Relaxed structures: R-3m KErTe2(10-14) on Fd-3m Si(111)

3 cells of KErTe2(10-14) on 10 of Si(111), with [3-2-1-1] along [2-31]; the film is strained by +4.7% and −4.2% in the plane and +0.4% along its normal. The learned potential PET-MAD placed the film on the substrate, for up to three pairs of terminations. DFT then relaxed up to 6 Å on each side of the interface, with the rest of the substrate held and the rest of the film rigid, and the same atoms of each slab alone.

The interface (18 Er, 10 H, 18 K, 160 Si and 36 Te atoms), relaxed in r2SCAN+rVV10:
242
Lattice="-1.9202 9.9774 0 -11.5209 -6.6516 0 0 0 57.6" pbc="T T F"
H -11.509 -6.646 6.924
H -9.589 -3.32 6.924
H -5.749 -3.32 6.924
H -11.509 0.006 6.924
H -7.669 0.006 6.924
H -3.829 0.006 6.924
H -9.589 3.332 6.924
H -5.749 3.332 6.924
H -1.909 3.332 6.924
H -3.829 6.657 6.924
Si -11.512 -6.648 8.418
Si -9.592 -3.322 8.418
Si -5.752 -3.322 8.418
Si -11.512 0.004 8.418
Si -7.672 0.004 8.418
Si -3.832 0.004 8.418
Si -9.592 3.33 8.418
Si -5.752 3.33 8.418
Si -1.911 3.33 8.418
Si -3.832 6.656 8.418
Si -11.513 -2.215 9.174
Si -7.673 -2.215 9.174
Si -9.593 1.111 9.174
Si -5.753 1.111 9.174
Si -1.913 1.111 9.174
Si -11.513 4.437 9.174
Si -7.673 4.437 9.174
Si -3.833 4.437 9.174
Si -5.753 7.763 9.174
Si -1.913 7.763 9.174
Si -11.512 -2.214 11.523
Si -7.671 -2.214 11.523
Si -9.591 1.112 11.523
Si -5.751 1.112 11.523
Si -1.911 1.112 11.523
Si -11.512 4.438 11.523
Si -7.671 4.438 11.523
Si -3.831 4.438 11.523
Si -5.751 7.764 11.523
Si -1.911 7.764 11.523
Si -11.511 -4.431 12.303
Si -9.591 -1.106 12.303
Si -5.751 -1.106 12.303
Si -11.511 2.22 12.303
Si -7.671 2.22 12.303
Si -3.831 2.22 12.303
Si -9.591 5.546 12.303
Si -5.751 5.546 12.303
Si -1.911 5.546 12.303
Si -3.831 8.872 12.303
Si -11.521 -4.434 14.65
Si -7.681 -4.434 14.65
Si -9.601 -1.109 14.65
Si -5.76 -1.109 14.65
Si -1.92 -1.109 14.65
Si -11.521 2.217 14.65
Si -7.681 2.217 14.65
Si -3.84 2.217 14.65
Si -5.76 5.543 14.65
Si -1.92 5.543 14.65
Si -9.601 -3.326 15.434
Si -5.76 -3.326 15.434
Si -11.521 0 15.434
Si -7.681 0 15.434
Si -3.84 0 15.434
Si 0 0 15.434
Si -9.601 3.326 15.434
Si -5.76 3.326 15.434
Si -1.92 3.326 15.434
Si -3.84 6.652 15.434
Si -9.601 -3.326 17.785
Si -5.76 -3.326 17.785
Si -11.521 0 17.785
Si -7.681 0 17.785
Si -3.84 0 17.785
Si 0 0 17.785
Si -9.601 3.326 17.785
Si -5.76 3.326 17.785
Si -1.92 3.326 17.785
Si -3.84 6.652 17.785
Si -9.601 -5.543 18.569
Si -11.521 -2.217 18.569
Si -7.681 -2.217 18.569
Si -3.84 -2.217 18.569
Si -9.601 1.109 18.569
Si -5.76 1.109 18.569
Si -1.92 1.109 18.569
Si -7.681 4.434 18.569
Si -3.84 4.434 18.569
Si -1.92 7.76 18.569
Si -9.601 -5.543 20.921
Si -11.521 -2.217 20.921
Si -7.681 -2.217 20.921
Si -3.84 -2.217 20.921
Si -9.601 1.109 20.921
Si -5.76 1.109 20.921
Si -1.92 1.109 20.921
Si -7.681 4.434 20.921
Si -3.84 4.434 20.921
Si -1.92 7.76 20.921
Si -11.521 -4.434 21.705
Si -7.681 -4.434 21.705
Si -9.601 -1.109 21.705
Si -5.76 -1.109 21.705
Si -1.92 -1.109 21.705
Si -11.521 2.217 21.705
Si -7.681 2.217 21.705
Si -3.84 2.217 21.705
Si -5.76 5.543 21.705
Si -1.92 5.543 21.705
Si -11.521 -4.434 24.056
Si -7.681 -4.434 24.056
Si -9.601 -1.109 24.056
Si -5.76 -1.109 24.056
Si -1.92 -1.109 24.056
Si -11.521 2.217 24.056
Si -7.681 2.217 24.056
Si -3.84 2.217 24.056
Si -5.76 5.543 24.056
Si -1.92 5.543 24.056
Si -9.601 -3.326 24.84
Si -5.76 -3.326 24.84
Si -11.521 0 24.84
Si -7.681 0 24.84
Si -3.84 0 24.84
Si 0 0 24.84
Si -9.601 3.326 24.84
Si -5.76 3.326 24.84
Si -1.92 3.326 24.84
Si -3.84 6.652 24.84
Si -9.599 -3.338 27.188
Si -5.765 -3.302 27.192
Si -11.51 -0.008 27.171
Si -7.688 0.021 27.202
Si -3.847 0.011 27.207
Si -13.433 3.312 27.214
Si -9.601 3.339 27.193
Si -5.788 3.341 27.231
Si -1.931 3.297 27.202
Si -3.842 6.657 27.186
Si -11.525 -2.225 27.917
Si -7.692 -2.2 27.953
Si -3.836 -2.209 27.968
Si -9.616 1.131 27.963
Si -5.77 1.123 28.018
Si -1.918 1.078 28.014
Si -11.508 4.424 28.006
Si -3.846 4.443 27.967
Si -7.716 4.473 28.019
Si -1.901 7.725 27.968
Si -11.438 -2.287 30.232
Si -3.816 -2.161 30.311
Si -7.678 -2.102 30.288
Si -9.59 1.093 30.327
Si -3.837 4.361 30.332
Si -1.943 7.708 30.336
Si -9.676 -5.504 30.387
Si -1.832 1.024 30.386
Si -5.766 1.052 30.421
Si -7.747 4.448 30.424
Si -3.789 2.12 30.956
Si -11.532 2.203 31.036
Si -1.848 5.421 31.013
Si -5.765 5.572 31.008
Si -7.786 -4.289 31.095
Si -9.623 -1.094 31.141
Si -7.687 2.198 31.088
Si -11.534 -4.404 31.195
Si -5.743 -1.154 31.242
Si -3.795 8.788 31.248
Te -1.625 4.849 33.577
Te -5.838 5.824 33.605
Te -8.32 -3.414 33.678
Te -11.764 1.92 33.74
Er -3.219 7.495 33.795
Er -10.135 -0.819 33.92
K -8.772 3.666 33.942
K -4.675 2.713 34.008
Er -5.722 -1.69 34.091
K -11.593 -5.043 34.22
Te -7.514 0.667 34.256
Te -3.102 -0.137 34.365
Te -3.155 7.035 36.899
Te -10.334 -0.84 36.993
Te -5.776 -1.948 37.136
K -8.734 -3.829 37.216
K -1.806 3.941 37.193
K -6.177 5.064 37.224
Er -3.019 -0.492 37.281
Er -7.511 0.573 37.262
Er -11.951 1.738 37.314
Te -9.207 3.126 37.437
Te -0.201 0.941 37.488
Te -4.765 2.052 37.484
Te -3.046 -0.603 40.312
Te -7.526 0.506 40.312
Te -12.007 1.614 40.312
K -6.02 -2.504 40.503
K -10.501 -1.395 40.503
Er -0.262 0.822 40.503
Er -4.742 1.93 40.503
Er -9.222 3.039 40.503
K -3.46 6.365 40.503
Te -8.996 -4.405 40.694
Te -1.955 3.355 40.694
Te -6.436 4.463 40.694
Te -0.259 0.736 43.568
Te -4.739 1.845 43.568
Te -9.22 2.953 43.568
Er -8.996 -4.491 43.759
K -3.234 -1.165 43.759
K -7.714 -0.057 43.759
K -12.194 1.052 43.759
Er -1.955 3.269 43.759
Er -6.436 4.378 43.759
Te -6.209 -3.066 43.95
Te -10.689 -1.958 43.95
Te -3.649 5.802 43.95
Te -9.001 -4.576 46.874
Te -1.96 3.184 46.874
Te -6.441 4.293 46.874
Er -6.232 -3.162 47.056
Er -10.712 -2.054 47.056
Te -3.439 -1.676 47.086
Te -7.92 -0.567 47.086
K -0.454 0.217 47.075
Te -12.4 0.541 47.086
K -4.934 1.325 47.075
K -9.415 2.434 47.075
Er -3.672 5.706 47.056
Er -3.41 -1.623 50.048
Er -7.89 -0.514 50.048
Er -12.37 0.594 50.048
Te -6.204 -3.109 50.147
Te -10.684 -2 50.147
Te -3.644 5.76 50.147
K -9.205 -5.048 50.419
K -2.164 2.713 50.419
K -6.644 3.821 50.419
Te -0.684 -0.337 50.574
Te -5.164 0.772 50.574
Te -9.645 1.881 50.574

The strained slab of R-3m KErTe2(10-14) alone (18 Er, 18 K and 36 Te atoms), relaxed in r2SCAN+rVV10:
72
Lattice="-1.9202 9.9774 0 -11.5209 -6.6516 0 0 0 30.24" pbc="T T F"
Te -8.535 -3.235 6.716
Te -1.494 4.525 6.714
Te -5.975 5.633 6.715
K -11.539 -5.205 6.809
K -4.502 2.553 6.81
K -8.983 3.663 6.814
Te -3.026 -0.511 7.163
Te -7.507 0.598 7.164
Te -11.988 1.706 7.164
Er -5.816 -1.972 7.265
Er -10.297 -0.863 7.265
Er -3.256 6.897 7.265
K -8.779 -3.841 10.189
Te -5.784 -1.922 10.186
Te -10.264 -0.813 10.186
Er -2.997 -0.457 10.231
Er -7.477 0.652 10.231
Er -11.958 1.761 10.231
K -1.739 3.919 10.187
K -6.219 5.027 10.187
Te -3.224 6.947 10.186
Te -0.234 0.937 10.407
Te -4.715 2.046 10.407
Te -9.195 3.154 10.408
Te -3.024 -0.559 13.304
Te -7.504 0.55 13.304
Te -11.984 1.658 13.304
K -5.998 -2.46 13.495
K -10.479 -1.352 13.495
Er -0.24 0.866 13.495
Er -4.72 1.974 13.495
Er -9.2 3.083 13.495
K -3.438 6.409 13.495
Te -8.974 -4.362 13.686
Te -1.933 3.399 13.686
Te -6.413 4.507 13.686
Te -0.237 0.78 16.559
Te -4.717 1.889 16.559
Te -9.198 2.997 16.559
Er -8.974 -4.447 16.75
K -3.212 -1.121 16.75
K -7.692 -0.013 16.75
K -12.172 1.096 16.75
Er -1.933 3.313 16.75
Er -6.414 4.422 16.75
Te -6.187 -3.023 16.941
Te -10.667 -1.914 16.941
Te -3.627 5.846 16.941
Te -8.979 -4.532 19.866
Te -1.938 3.228 19.866
Te -6.418 4.337 19.866
Er -6.21 -3.119 20.047
Er -10.69 -2.01 20.047
Er -3.65 5.75 20.047
Te -3.417 -1.632 20.077
Te -7.897 -0.523 20.077
K -0.432 0.26 20.067
Te -12.378 0.585 20.077
K -4.912 1.369 20.067
K -9.392 2.478 20.067
Er -3.388 -1.579 23.039
Er -7.868 -0.471 23.039
Er -12.348 0.638 23.039
Te -6.182 -3.065 23.138
Te -10.662 -1.957 23.138
Te -3.622 5.804 23.138
K -9.182 -5.004 23.411
K -2.142 2.757 23.411
K -6.622 3.865 23.411
Te -0.662 -0.293 23.566
Te -5.142 0.816 23.566
Te -9.623 1.924 23.566
